Relaxed structures from a DFT study of CH3CH2I adsorbed on Ru(0001) precovered with 1.9 (EtCp) per nm²

They can include metastable forms and reference structures, such as a clean host or a free molecule. Learned potentials proposed many of the starting structures, and made any amorphous part.

A slab (C21H27Ru100), relaxed in rev-vdW-DF2 with the first 50 atoms held:
148
Lattice="13.5531 0 0 -6.7765 11.7373 0 0 0 27.5" pbc="T T F"
Ru 0 1.565 6
Ru 2.711 1.565 6
Ru 5.421 1.565 6
Ru 8.132 1.565 6
Ru 10.842 1.565 6
Ru -1.355 3.912 6
Ru 1.355 3.912 6
Ru 4.066 3.912 6
Ru 6.777 3.912 6
Ru 9.487 3.912 6
Ru -2.711 6.26 6
Ru 0 6.26 6
Ru 2.711 6.26 6
Ru 5.421 6.26 6
Ru 8.132 6.26 6
Ru -4.066 8.607 6
Ru -1.355 8.607 6
Ru 1.355 8.607 6
Ru 4.066 8.607 6
Ru 6.776 8.607 6
Ru -5.421 10.955 6
Ru -2.711 10.955 6
Ru 0 10.955 6
Ru 2.711 10.955 6
Ru 5.421 10.955 6
Ru 1.355 0.782 8.138
Ru 4.066 0.782 8.138
Ru 6.777 0.782 8.138
Ru 9.487 0.782 8.138
Ru 12.198 0.782 8.138
Ru 0 3.13 8.138
Ru 2.711 3.13 8.138
Ru 5.421 3.13 8.138
Ru 8.132 3.13 8.138
Ru 10.843 3.13 8.138
Ru -1.355 5.477 8.138
Ru 1.355 5.477 8.138
Ru 4.066 5.477 8.138
Ru 6.777 5.477 8.138
Ru 9.487 5.477 8.138
Ru -2.711 7.825 8.138
Ru 0 7.825 8.138
Ru 2.711 7.825 8.138
Ru 5.421 7.825 8.138
Ru 8.132 7.825 8.138
Ru -4.066 10.172 8.138
Ru -1.355 10.172 8.138
Ru 1.355 10.172 8.138
Ru 4.066 10.172 8.138
Ru 6.777 10.172 8.138
Ru 6.775 8.612 10.25
Ru 0.005 1.567 10.269
Ru 2.704 1.567 10.275
Ru 5.412 1.565 10.267
Ru 8.131 1.558 10.273
Ru 10.845 1.563 10.282
Ru -1.349 3.912 10.265
Ru 1.345 3.904 10.276
Ru 4.067 3.913 10.281
Ru 6.771 3.91 10.269
Ru 9.488 3.916 10.275
Ru -2.717 6.266 10.27
Ru -0.003 6.255 10.276
Ru 2.712 6.257 10.289
Ru 5.419 6.261 10.256
Ru 8.123 6.265 10.287
Ru -4.066 8.61 10.275
Ru -1.353 8.613 10.27
Ru 1.355 8.607 10.274
Ru 4.061 8.607 10.259
Ru -5.424 10.954 10.28
Ru -2.711 10.961 10.271
Ru 0.003 10.951 10.255
Ru 2.707 10.952 10.275
Ru 5.425 10.95 10.29
Ru 12.21 0.734 12.341
Ru 1.389 0.761 12.332
Ru 4.022 0.82 12.339
Ru 9.506 0.774 12.322
Ru 2.74 3.128 12.335
Ru 5.412 3.127 12.326
Ru 8.122 3.116 12.312
Ru 10.834 3.118 12.348
Ru 1.393 5.498 12.325
Ru 4.042 5.459 12.334
Ru 9.484 5.494 12.314
Ru -2.696 7.837 12.316
Ru 0.026 7.798 12.323
Ru 2.708 7.81 12.326
Ru -4.072 10.181 12.327
Ru 4.063 10.169 12.325
Ru 6.791 10.192 12.33
Ru 6.793 0.797 12.363
Ru 0.016 3.129 12.418
Ru 6.785 5.442 12.424
Ru -1.353 5.487 12.418
Ru 5.408 7.831 12.371
Ru 8.153 7.83 12.418
Ru -1.37 10.159 12.374
Ru 1.36 10.162 12.44
H 12.308 0.547 14.44
C -1.083 11.591 14.434
C 7.028 0.42 14.483
C 11.148 3.348 14.475
C -2.202 4.806 14.473
C -0.791 5.079 14.533
C 7.416 5.835 14.51
C 5.997 6.079 14.459
C 8.097 7.151 14.51
C 5.732 7.538 14.493
C 7.069 8.165 14.471
C 0.424 9.804 14.51
C -1.024 10.135 14.512
C 1.191 11.02 14.533
C -1.073 2.736 14.585
C -0.09 3.778 14.575
H 4.805 0.426 14.723
H 4.27 10.006 14.676
H -3.876 10.161 14.71
H 1.24 1.092 14.834
H 5.259 5.372 14.848
H -2.964 5.498 14.838
H 7.235 9.184 14.83
H -2.111 8.319 14.916
H 0.789 8.861 14.927
H 7.233 1.37 14.981
H 10.302 2.904 15.009
H 0.909 3.669 14.999
H 7.854 4.948 14.972
H -0.364 5.98 14.977
H 9.061 7.312 14.994
H 2.184 11.102 14.974
C 12.649 1.354 15.156
H 3.691 7.577 15.153
C -1.969 9.319 15.38
C 4.66 8.009 15.468
C 0.492 1.003 15.648
C 4.52 9.514 15.642
C -3.324 9.958 15.654
H 11.917 1.249 15.981
H 5.449 9.978 16.009
H -6.248 11.704 16.015
H -3.226 10.919 16.181
H -1.464 9.132 16.349
H -3.954 9.298 16.268
H 3.717 9.752 16.356
H 0.806 1.671 16.465
H 4.889 7.562 16.457

A slab (C21H27Ru100), relaxed in rev-vdW-DF2 with the first 50 atoms held:
148
Lattice="13.5531 0 0 -6.7765 11.7373 0 0 0 27.5" pbc="T T F"
Ru 0 1.565 6
Ru 2.711 1.565 6
Ru 5.421 1.565 6
Ru 8.132 1.565 6
Ru 10.842 1.565 6
Ru -1.355 3.912 6
Ru 1.355 3.912 6
Ru 4.066 3.912 6
Ru 6.777 3.912 6
Ru 9.487 3.912 6
Ru -2.711 6.26 6
Ru 0 6.26 6
Ru 2.711 6.26 6
Ru 5.421 6.26 6
Ru 8.132 6.26 6
Ru -4.066 8.607 6
Ru -1.355 8.607 6
Ru 1.355 8.607 6
Ru 4.066 8.607 6
Ru 6.776 8.607 6
Ru -5.421 10.955 6
Ru -2.711 10.955 6
Ru 0 10.955 6
Ru 2.711 10.955 6
Ru 5.421 10.955 6
Ru 1.355 0.782 8.138
Ru 4.066 0.782 8.138
Ru 6.777 0.782 8.138
Ru 9.487 0.782 8.138
Ru 12.198 0.782 8.138
Ru 0 3.13 8.138
Ru 2.711 3.13 8.138
Ru 5.421 3.13 8.138
Ru 8.132 3.13 8.138
Ru 10.843 3.13 8.138
Ru -1.355 5.477 8.138
Ru 1.355 5.477 8.138
Ru 4.066 5.477 8.138
Ru 6.777 5.477 8.138
Ru 9.487 5.477 8.138
Ru -2.711 7.825 8.138
Ru 0 7.825 8.138
Ru 2.711 7.825 8.138
Ru 5.421 7.825 8.138
Ru 8.132 7.825 8.138
Ru -4.066 10.172 8.138
Ru -1.355 10.172 8.138
Ru 1.355 10.172 8.138
Ru 4.066 10.172 8.138
Ru 6.777 10.172 8.138
Ru -0.006 1.562 10.236
Ru 2.711 1.561 10.257
Ru 5.426 1.57 10.277
Ru 8.129 1.576 10.267
Ru 10.837 1.571 10.281
Ru -1.349 3.918 10.279
Ru 1.36 3.908 10.287
Ru 4.067 3.913 10.288
Ru 6.781 3.908 10.271
Ru 9.477 3.911 10.26
Ru -2.703 6.269 10.263
Ru 0.006 6.269 10.289
Ru 2.715 6.26 10.27
Ru 5.416 6.266 10.279
Ru 8.132 6.26 10.271
Ru -4.063 8.605 10.274
Ru -1.362 8.616 10.267
Ru 1.356 8.61 10.259
Ru 4.071 8.608 10.262
Ru 6.776 8.607 10.284
Ru 2.706 10.948 10.282
Ru -5.42 10.954 10.268
Ru -2.713 10.96 10.285
Ru 0 10.957 10.272
Ru 5.422 10.954 10.282
Ru 4.104 0.773 12.329
Ru 6.758 0.798 12.332
Ru 9.498 0.763 12.317
Ru 12.172 0.752 12.328
Ru 5.437 3.125 12.332
Ru -1.345 5.507 12.325
Ru 1.36 5.47 12.316
Ru 4.098 5.489 12.326
Ru 6.734 5.502 12.326
Ru 9.476 5.509 12.349
Ru 5.444 7.821 12.338
Ru -2.729 7.855 12.332
Ru 8.127 7.851 12.328
Ru -4.054 10.142 12.331
Ru 6.771 10.147 12.335
Ru -1.4 10.195 12.339
Ru 4.12 10.183 12.329
Ru 1.36 0.766 12.357
Ru 0.017 3.129 12.378
Ru 2.742 3.137 12.431
Ru 10.827 3.123 12.354
Ru -0.009 7.816 12.389
Ru 2.726 7.817 12.424
Ru 1.361 10.188 12.357
Ru 8.133 3.123 12.466
C 0.307 1.832 14.404
C 10.614 4.575 14.38
C 0.243 9.103 14.438
C 1.567 1.083 14.474
C 2.63 2.113 14.486
C 10.4 3.14 14.476
C 0.563 3.26 14.48
C 2.036 3.424 14.523
C 9.336 5.261 14.478
C 2 7.542 14.535
C 0.527 7.685 14.507
C 2.573 8.86 14.493
C 1.492 9.87 14.48
C 8.936 2.949 14.596
C 8.298 4.228 14.63
H -0.63 1.373 14.739
H 5.744 2.927 14.677
H -1.994 5.062 14.656
H 6.471 5.375 14.772
H -0.709 9.536 14.764
H 3.624 1.896 14.886
H 3.571 9.093 14.873
H 8.502 2.058 15.046
H 11.099 2.483 14.999
H -0.105 3.939 15.016
H 2.52 4.284 14.989
H 9.236 6.239 14.953
H 2.502 6.688 14.991
H -0.138 6.982 15.013
H 2.523 11.659 15.047
H 7.529 0.047 15.084
H -5.945 10.914 15.128
H -4.185 11.025 15.065
C 7.01 4.576 15.334
C 1.6 11.116 15.33
C -5.097 11.587 15.345
C 6.058 3.427 15.62
H 5.152 3.787 16.128
H 6.525 2.652 16.248
H 7.298 5.06 16.289
C 1.714 0.192 16.842
C 1.612 10.813 16.835
H 0.802 0.73 17.145
H 2.576 0.832 17.084
H 2.465 10.171 17.102
H 0.69 10.295 17.14
H 8.467 0.004 17.422
H -4.989 11.016 17.45

A slab (C21H27Ru100), relaxed in rev-vdW-DF2 with the first 50 atoms held:
148
Lattice="13.5531 0 0 -6.7765 11.7373 0 0 0 27.5" pbc="T T F"
Ru 0 1.565 6
Ru 2.711 1.565 6
Ru 5.421 1.565 6
Ru 8.132 1.565 6
Ru 10.842 1.565 6
Ru -1.355 3.912 6
Ru 1.355 3.912 6
Ru 4.066 3.912 6
Ru 6.777 3.912 6
Ru 9.487 3.912 6
Ru -2.711 6.26 6
Ru 0 6.26 6
Ru 2.711 6.26 6
Ru 5.421 6.26 6
Ru 8.132 6.26 6
Ru -4.066 8.607 6
Ru -1.355 8.607 6
Ru 1.355 8.607 6
Ru 4.066 8.607 6
Ru 6.776 8.607 6
Ru -5.421 10.955 6
Ru -2.711 10.955 6
Ru 0 10.955 6
Ru 2.711 10.955 6
Ru 5.421 10.955 6
Ru 1.355 0.782 8.138
Ru 4.066 0.782 8.138
Ru 6.777 0.782 8.138
Ru 9.487 0.782 8.138
Ru 12.198 0.782 8.138
Ru 0 3.13 8.138
Ru 2.711 3.13 8.138
Ru 5.421 3.13 8.138
Ru 8.132 3.13 8.138
Ru 10.843 3.13 8.138
Ru -1.355 5.477 8.138
Ru 1.355 5.477 8.138
Ru 4.066 5.477 8.138
Ru 6.777 5.477 8.138
Ru 9.487 5.477 8.138
Ru -2.711 7.825 8.138
Ru 0 7.825 8.138
Ru 2.711 7.825 8.138
Ru 5.421 7.825 8.138
Ru 8.132 7.825 8.138
Ru -4.066 10.172 8.138
Ru -1.355 10.172 8.138
Ru 1.355 10.172 8.138
Ru 4.066 10.172 8.138
Ru 6.777 10.172 8.138
Ru 0.006 1.568 10.268
Ru 2.705 1.568 10.274
Ru 5.415 1.566 10.267
Ru 8.126 1.562 10.273
Ru 10.847 1.565 10.283
Ru -1.348 3.911 10.267
Ru 1.346 3.905 10.274
Ru 4.067 3.912 10.282
Ru 6.773 3.912 10.273
Ru 9.485 3.916 10.274
Ru -2.719 6.265 10.268
Ru -0.002 6.254 10.276
Ru 2.711 6.252 10.287
Ru 5.418 6.259 10.252
Ru 8.122 6.264 10.289
Ru -4.066 8.612 10.273
Ru -1.351 8.61 10.27
Ru 1.352 8.604 10.272
Ru 4.063 8.611 10.257
Ru 6.775 8.611 10.251
Ru 5.423 10.95 10.29
Ru -5.424 10.955 10.282
Ru -2.707 10.963 10.272
Ru 0.005 10.957 10.257
Ru 2.706 10.951 10.275
Ru 12.209 0.731 12.336
Ru 1.385 0.765 12.332
Ru 4.03 0.827 12.334
Ru 9.508 0.778 12.32
Ru 2.741 3.129 12.337
Ru 5.416 3.129 12.329
Ru 8.12 3.118 12.318
Ru 4.044 5.447 12.332
Ru 1.391 5.492 12.322
Ru 9.484 5.492 12.316
Ru -2.697 7.838 12.314
Ru 0.025 7.796 12.325
Ru 2.716 7.811 12.324
Ru -4.064 10.186 12.326
Ru 4.069 10.183 12.321
Ru 6.781 10.192 12.334
Ru 6.795 0.794 12.397
Ru 0.011 3.126 12.438
Ru 10.84 3.114 12.351
Ru -1.353 5.49 12.41
Ru 6.782 5.457 12.429
Ru 5.407 7.837 12.363
Ru 8.163 7.833 12.416
Ru -1.37 10.159 12.361
Ru 1.366 10.165 12.421
C 7.146 8.229 14.434
C 7.172 0.348 14.517
C 11.196 3.309 14.469
C -2.233 4.773 14.458
C -0.838 5.128 14.527
C 7.37 5.885 14.524
C 5.965 6.204 14.483
C 8.119 7.164 14.509
C 5.775 7.671 14.483
C 0.348 9.731 14.465
C -1.06 10.191 14.491
C 1.232 10.866 14.532
C -0.982 11.654 14.465
H 12.362 0.601 14.592
C -0.99 2.769 14.594
C -0.069 3.865 14.584
H 2.869 7.872 14.602
H -3.925 10.252 14.64
H 1.33 1.089 14.746
H 4.964 0.557 14.776
H -3.035 5.427 14.808
H 0.62 8.742 14.846
H 7.344 9.238 14.812
H 5.196 5.522 14.851
H 7.477 1.276 15.003
H 10.375 2.829 15.013
H 0.937 3.815 15.001
H 7.76 4.981 14.995
H -0.47 6.048 14.983
H 9.089 7.282 14.994
H -2.176 8.419 14.969
H 2.22 10.836 14.994
C -0.775 1.421 15.235
H 4.757 9.411 15.204
C -2.033 9.439 15.386
C 4.82 8.337 15.465
C 0.652 1.075 15.626
C 3.42 7.752 15.563
C -3.385 10.101 15.602
H 3.424 6.676 15.793
H 0.703 0.067 16.063
H 12.13 1.39 16.135
H -3.291 11.094 16.068
H -4.029 9.482 16.246
H 2.832 8.269 16.338
H 1.056 1.791 16.358
H -1.548 9.297 16.374
H 5.291 8.29 16.469

A slab (C21H27Ru100), relaxed in rev-vdW-DF2 with the first 50 atoms held:
148
Lattice="13.5531 0 0 -6.7765 11.7373 0 0 0 27.5" pbc="T T F"
Ru 0 1.565 6
Ru 2.711 1.565 6
Ru 5.421 1.565 6
Ru 8.132 1.565 6
Ru 10.842 1.565 6
Ru -1.355 3.912 6
Ru 1.355 3.912 6
Ru 4.066 3.912 6
Ru 6.777 3.912 6
Ru 9.487 3.912 6
Ru -2.711 6.26 6
Ru 0 6.26 6
Ru 2.711 6.26 6
Ru 5.421 6.26 6
Ru 8.132 6.26 6
Ru -4.066 8.607 6
Ru -1.355 8.607 6
Ru 1.355 8.607 6
Ru 4.066 8.607 6
Ru 6.776 8.607 6
Ru -5.421 10.955 6
Ru -2.711 10.955 6
Ru 0 10.955 6
Ru 2.711 10.955 6
Ru 5.421 10.955 6
Ru 1.355 0.782 8.138
Ru 4.066 0.782 8.138
Ru 6.777 0.782 8.138
Ru 9.487 0.782 8.138
Ru 12.198 0.782 8.138
Ru 0 3.13 8.138
Ru 2.711 3.13 8.138
Ru 5.421 3.13 8.138
Ru 8.132 3.13 8.138
Ru 10.843 3.13 8.138
Ru -1.355 5.477 8.138
Ru 1.355 5.477 8.138
Ru 4.066 5.477 8.138
Ru 6.777 5.477 8.138
Ru 9.487 5.477 8.138
Ru -2.711 7.825 8.138
Ru 0 7.825 8.138
Ru 2.711 7.825 8.138
Ru 5.421 7.825 8.138
Ru 8.132 7.825 8.138
Ru -4.066 10.172 8.138
Ru -1.355 10.172 8.138
Ru 1.355 10.172 8.138
Ru 4.066 10.172 8.138
Ru 6.777 10.172 8.138
Ru -0.001 1.573 10.274
Ru 2.708 1.57 10.274
Ru 5.416 1.567 10.267
Ru 8.129 1.564 10.275
Ru 10.842 1.57 10.275
Ru -1.354 3.907 10.262
Ru 1.361 3.914 10.265
Ru 4.069 3.909 10.28
Ru 6.776 3.91 10.273
Ru 9.486 3.91 10.274
Ru -2.711 6.256 10.283
Ru 0.008 6.258 10.278
Ru 2.716 6.259 10.287
Ru 5.417 6.256 10.25
Ru 8.124 6.264 10.29
Ru -4.067 8.61 10.272
Ru -1.348 8.608 10.267
Ru 1.355 8.604 10.27
Ru 4.064 8.611 10.257
Ru 6.776 8.61 10.253
Ru -5.419 10.952 10.283
Ru -2.709 10.961 10.273
Ru 0.005 10.958 10.253
Ru 2.706 10.953 10.284
Ru 5.424 10.954 10.287
Ru 12.199 0.739 12.323
Ru 1.374 0.763 12.331
Ru 4.021 0.822 12.34
Ru 9.511 0.793 12.321
Ru 2.747 3.121 12.338
Ru 5.418 3.128 12.33
Ru 8.122 3.111 12.322
Ru 1.407 5.505 12.341
Ru 4.038 5.452 12.337
Ru 9.474 5.47 12.315
Ru -2.704 7.83 12.312
Ru 0.029 7.806 12.334
Ru 2.713 7.81 12.323
Ru -4.072 10.192 12.326
Ru -1.373 10.159 12.34
Ru 4.071 10.182 12.323
Ru 6.782 10.204 12.336
Ru 6.792 0.792 12.407
Ru 0.007 3.107 12.369
Ru -1.361 5.496 12.358
Ru 6.78 5.458 12.412
Ru 5.414 7.834 12.356
Ru 8.16 7.838 12.429
Ru 1.372 10.172 12.407
Ru 10.842 3.124 12.464
C -0.291 4.548 14.435
C 7.173 0.294 14.529
C -0.45 3.107 14.491
C -1.596 5.181 14.486
C 7.293 5.863 14.514
C 5.905 6.255 14.457
C 8.099 7.107 14.524
C 5.79 7.723 14.477
C 7.184 8.219 14.478
C 0.202 9.687 14.458
C -1.166 10.231 14.467
C 1.16 10.762 14.531
C -1.003 11.689 14.459
C 11.649 2.825 14.585
C 10.964 4.09 14.55
H 0.635 5.059 14.723
H 4.973 0.625 14.784
H 5.09 5.613 14.807
H 0.421 8.668 14.796
H -2.353 8.509 14.938
H 7.432 9.214 14.858
H 11.645 0.705 14.961
H 7.535 1.199 15.02
H 0.286 2.468 14.985
H 9.968 4.233 14.977
H 7.622 4.944 15.002
H -1.755 6.14 14.985
H 9.084 7.163 14.993
H -3.236 10.039 14.995
H 2.135 10.662 15.012
H 10.069 1.482 15.144
H 3.756 7.957 15.123
H 4.679 9.464 15.067
C 11.147 1.619 15.342
C 4.746 8.395 15.348
C -2.269 9.568 15.26
C 5.054 8.265 16.847
C -2.045 9.638 16.777
C 11.395 1.746 16.853
H 12.468 1.855 17.07
H 5.103 7.207 17.149
H 6.019 8.731 17.095
H -1.104 9.144 17.061
H -1.992 10.684 17.116
H 10.876 2.625 17.264
H -2.867 9.147 17.319
H 11.031 0.853 17.383
H 4.275 8.754 17.451

A slab (C23H32IRu100), relaxed in rev-vdW-DF2 with the first 50 atoms held:
156
Lattice="13.5531 0 0 -6.7765 11.7373 0 0 0 25" pbc="T T F"
Ru 0 1.565 6
Ru 2.711 1.565 6
Ru 5.421 1.565 6
Ru 8.132 1.565 6
Ru 10.842 1.565 6
Ru -1.355 3.912 6
Ru 1.355 3.912 6
Ru 4.066 3.912 6
Ru 6.777 3.912 6
Ru 9.487 3.912 6
Ru -2.711 6.26 6
Ru 0 6.26 6
Ru 2.711 6.26 6
Ru 5.421 6.26 6
Ru 8.132 6.26 6
Ru -4.066 8.607 6
Ru -1.355 8.607 6
Ru 1.355 8.607 6
Ru 4.066 8.607 6
Ru 6.776 8.607 6
Ru -5.421 10.955 6
Ru -2.711 10.955 6
Ru 0 10.955 6
Ru 2.711 10.955 6
Ru 5.421 10.955 6
Ru 1.355 0.782 8.138
Ru 4.066 0.782 8.138
Ru 6.777 0.782 8.138
Ru 9.487 0.782 8.138
Ru 12.198 0.782 8.138
Ru 0 3.13 8.138
Ru 2.711 3.13 8.138
Ru 5.421 3.13 8.138
Ru 8.132 3.13 8.138
Ru 10.843 3.13 8.138
Ru -1.355 5.477 8.138
Ru 1.355 5.477 8.138
Ru 4.066 5.477 8.138
Ru 6.777 5.477 8.138
Ru 9.487 5.477 8.138
Ru -2.711 7.825 8.138
Ru 0 7.825 8.138
Ru 2.711 7.825 8.138
Ru 5.421 7.825 8.138
Ru 8.132 7.825 8.138
Ru -4.066 10.172 8.138
Ru -1.355 10.172 8.138
Ru 1.355 10.172 8.138
Ru 4.066 10.172 8.138
Ru 6.777 10.172 8.138
Ru -1.356 3.909 10.249
Ru -0.006 1.568 10.27
Ru 2.705 1.562 10.3
Ru 5.418 1.564 10.253
Ru 8.129 1.565 10.285
Ru 10.844 1.566 10.27
Ru 1.345 3.91 10.274
Ru 4.067 3.913 10.26
Ru 6.773 3.915 10.268
Ru 9.48 3.918 10.275
Ru -2.706 6.263 10.27
Ru -0.001 6.265 10.28
Ru 2.706 6.261 10.277
Ru 5.423 6.253 10.286
Ru 8.127 6.253 10.263
Ru -4.064 8.609 10.266
Ru -1.349 8.607 10.293
Ru 1.352 8.602 10.261
Ru 4.065 8.601 10.275
Ru 6.776 8.597 10.266
Ru -5.43 10.954 10.274
Ru -2.707 10.957 10.275
Ru -0.008 10.953 10.266
Ru 2.711 10.955 10.284
Ru 5.415 10.957 10.264
Ru 1.335 0.792 12.31
Ru 9.468 0.81 12.318
Ru -0.05 3.132 12.338
Ru 8.13 3.11 12.314
Ru 10.864 3.138 12.317
Ru 5.411 3.15 12.313
Ru -1.345 5.463 12.322
Ru 4.094 5.485 12.321
Ru -2.671 7.799 12.329
Ru 0.003 7.799 12.334
Ru 2.699 7.818 12.334
Ru 5.385 7.794 12.321
Ru 8.133 7.824 12.342
Ru 1.363 10.143 12.321
Ru -4.063 10.179 12.318
Ru 4.042 0.785 12.405
Ru 6.759 0.776 12.369
Ru 2.696 3.137 12.358
Ru 1.345 5.491 12.37
Ru 9.509 5.454 12.373
Ru -1.362 10.133 12.438
Ru 4.043 10.181 12.362
Ru 6.778 10.18 12.373
Ru 12.187 0.792 12.455
Ru 6.784 5.473 12.48
C 9.371 6.729 14.421
C 5.596 9.778 14.436
C 3.922 0.035 14.486
C 6.27 0.419 14.473
C 4.943 1.055 14.471
C 9.142 5.308 14.51
C 8.091 7.434 14.457
C -2.162 10.461 14.513
C 4.345 10.529 14.478
C -0.739 10.695 14.54
C 6.712 10.699 14.495
C 11.482 0.226 14.574
C 12.915 0.322 14.563
C 7.68 5.093 14.599
C 7.053 6.384 14.558
I 1.746 4.178 14.697
H -3.232 7.195 14.707
H 9.554 1.161 14.822
H 4.773 2.067 14.843
H 5.656 8.734 14.752
H 1.254 9.894 14.751
H 2.939 0.19 14.936
H -0.095 1.168 14.989
H 7.593 2.978 14.956
H 9.858 4.617 14.96
H 6.075 6.571 15.005
H 7.997 8.374 15.006
H -2.615 9.572 14.96
H 3.483 10.134 15.024
H -5.889 10.454 14.971
H 7.081 0.857 15.065
H 10.932 2.233 15.101
H 4.185 5.33 15.113
H 2.576 7.283 15.082
H -0.037 8.732 15.062
H 6.05 3.816 15.153
C 0.25 9.786 15.225
C 10.571 1.204 15.274
C 7.131 3.905 15.35
C 3.355 5.414 15.831
C 2.86 6.816 16.047
H 3.655 7.444 16.49
H 3.541 4.83 16.742
H 1.99 6.851 16.72
C 0.371 10.08 16.727
C 10.467 0.921 16.78
C 7.386 4.008 16.861
H 0.698 11.115 16.909
H 3.308 11.645 16.971
H 8.462 4.079 17.079
H 1.1 9.405 17.2
H -0.6 9.941 17.228
H 11.455 1.005 17.259
H 9.788 1.639 17.266
H 6.899 4.903 17.279
H 6.99 3.124 17.384

A slab (C23H32IRu100), relaxed in rev-vdW-DF2 with the first 50 atoms held:
156
Lattice="13.5531 0 0 -6.7765 11.7373 0 0 0 25" pbc="T T F"
Ru 0 1.565 6
Ru 2.711 1.565 6
Ru 5.421 1.565 6
Ru 8.132 1.565 6
Ru 10.842 1.565 6
Ru -1.355 3.912 6
Ru 1.355 3.912 6
Ru 4.066 3.912 6
Ru 6.777 3.912 6
Ru 9.487 3.912 6
Ru -2.711 6.26 6
Ru 0 6.26 6
Ru 2.711 6.26 6
Ru 5.421 6.26 6
Ru 8.132 6.26 6
Ru -4.066 8.607 6
Ru -1.355 8.607 6
Ru 1.355 8.607 6
Ru 4.066 8.607 6
Ru 6.776 8.607 6
Ru -5.421 10.955 6
Ru -2.711 10.955 6
Ru 0 10.955 6
Ru 2.711 10.955 6
Ru 5.421 10.955 6
Ru 1.355 0.782 8.138
Ru 4.066 0.782 8.138
Ru 6.777 0.782 8.138
Ru 9.487 0.782 8.138
Ru 12.198 0.782 8.138
Ru 0 3.13 8.138
Ru 2.711 3.13 8.138
Ru 5.421 3.13 8.138
Ru 8.132 3.13 8.138
Ru 10.843 3.13 8.138
Ru -1.355 5.477 8.138
Ru 1.355 5.477 8.138
Ru 4.066 5.477 8.138
Ru 6.777 5.477 8.138
Ru 9.487 5.477 8.138
Ru -2.711 7.825 8.138
Ru 0 7.825 8.138
Ru 2.711 7.825 8.138
Ru 5.421 7.825 8.138
Ru 8.132 7.825 8.138
Ru -4.066 10.172 8.138
Ru -1.355 10.172 8.138
Ru 1.355 10.172 8.138
Ru 4.066 10.172 8.138
Ru 6.777 10.172 8.138
Ru 6.775 3.919 10.242
Ru 0.002 1.571 10.265
Ru 2.716 1.559 10.293
Ru 5.421 1.56 10.258
Ru 8.122 1.564 10.287
Ru 10.842 1.567 10.275
Ru -1.348 3.907 10.259
Ru 1.345 3.907 10.271
Ru 4.065 3.913 10.26
Ru 9.486 3.922 10.286
Ru -2.709 6.266 10.261
Ru 0.001 6.265 10.265
Ru 2.71 6.265 10.279
Ru 5.42 6.258 10.288
Ru 8.133 6.266 10.273
Ru -4.071 8.611 10.256
Ru -1.362 8.598 10.284
Ru 1.358 8.609 10.275
Ru 4.066 8.602 10.265
Ru 6.775 8.609 10.28
Ru -5.434 10.952 10.279
Ru -2.713 10.952 10.273
Ru -0.004 10.959 10.29
Ru 2.714 10.954 10.278
Ru 5.426 10.955 10.261
Ru 4.044 0.747 12.334
Ru 1.372 0.791 12.319
Ru 9.486 0.79 12.31
Ru -0.01 3.109 12.336
Ru 5.426 3.136 12.338
Ru 10.882 3.121 12.307
Ru 1.364 5.484 12.348
Ru 4.095 5.516 12.313
Ru 6.764 5.502 12.329
Ru 0.045 7.846 12.323
Ru 2.698 7.822 12.338
Ru 5.425 7.775 12.339
Ru 8.116 7.829 12.331
Ru 1.344 10.141 12.326
Ru -4.05 10.19 12.322
Ru -1.353 10.16 12.325
Ru 6.778 0.762 12.448
Ru 12.206 0.794 12.443
Ru 2.704 3.116 12.353
Ru 8.148 3.127 12.388
Ru -1.351 5.481 12.409
Ru 9.508 5.471 12.368
Ru -2.705 7.848 12.389
Ru 4.046 10.167 12.369
Ru 6.797 10.176 12.382
C 5.806 2.89 14.448
C 7.127 3.525 14.428
C -3.709 6.851 14.428
C 5.34 9.751 14.438
C 12.895 0.222 14.528
C 11.458 0.265 14.531
C 8.147 2.504 14.494
C -2.095 5.146 14.518
C 10.004 5.407 14.473
C -1.412 6.408 14.498
C -2.407 7.507 14.504
C 6.567 10.546 14.511
C 4.177 10.614 14.491
C 7.45 1.198 14.551
C 6.033 1.438 14.553
H 4.042 0.585 14.672
I 1.819 4.21 14.69
H 7.267 4.559 14.757
H 8.926 7.339 14.767
H 5.314 8.7 14.75
H -1.672 4.234 14.942
H -0.404 6.555 14.892
H 7.895 0.31 15.008
H -0.033 1.011 14.952
H 10.883 1.086 14.963
H 9.123 2.657 14.96
H 4.978 3.355 14.989
H 9.302 4.782 15.025
H 3.247 10.312 14.979
H 2.391 7.381 15.078
H -2.918 9.488 15.15
H -4.927 10.677 15.101
H -1.417 11.239 15.14
C 5.019 0.543 15.213
H 4.163 5.578 15.194
H -1.187 9.127 15.161
H 7.934 9.055 15.203
C -2.182 8.706 15.395
C -5.836 10.118 15.395
C 3.296 5.586 15.871
C 2.677 6.942 16.055
H 3.403 7.635 16.518
C 4.766 0.918 16.681
H 1.785 6.911 16.699
H 4.353 1.934 16.771
H 3.481 5.019 16.792
C -2.265 8.354 16.888
C 7.433 10.328 16.89
H 4.048 0.219 17.137
H -3.262 7.966 17.147
H -6.3 11.39 17.116
H -1.526 7.584 17.157
H 6.542 9.762 17.206
H 5.702 0.879 17.261
H -2.072 9.241 17.512
H -5.269 9.992 17.501
